Relaxed surfaces of O8Pt3Ti (R-3m)

Miller indices refer to the conventional cell with roughly a = 6.2 Å, c = 13.2 Å. A slab's termination, or an adsorbate's site, needn't be the most stable one. Unless it was free, the lattice is the bulk crystal's, which may come from another functional.

A (0001) slab (24 O, 9 Pt and 3 Ti atoms), relaxed in r2SCAN+rVV10:
36
Lattice="6.1745 0 0 -3.0872 5.3472 0 0 0 25.0797" pbc="T T F"
O 1.57 0.907 7.345
O 4.604 0.907 7.345
O 3.087 3.534 7.345
O 0 3.565 7.335
Pt 0 1.781 8.282
Ti 3.087 1.782 8.338
Pt -1.545 4.457 8.282
Pt 1.545 4.457 8.282
O 0 0 9.23
O 3.087 0.026 9.227
O 1.566 2.66 9.227
O 4.608 2.66 9.227
O 0 1.754 11.602
O 3.087 1.782 11.592
O -1.568 4.47 11.602
O 1.568 4.47 11.602
Ti 0 0 12.54
Pt 3.087 0 12.54
Pt -1.544 2.674 12.54
Pt 1.544 2.674 12.54
O 1.519 0.877 13.478
O 4.655 0.877 13.478
O 0 3.565 13.487
O 3.087 3.593 13.478
O 0 0 15.85
O -1.521 2.687 15.852
O 1.521 2.687 15.852
O 0 5.321 15.852
Ti 0 3.565 16.742
Pt 1.543 0.891 16.798
Pt 4.632 0.891 16.798
Pt 3.087 3.566 16.798
O 0 1.813 17.735
O 3.087 1.782 17.744
O -1.517 4.441 17.735
O 1.517 4.441 17.735
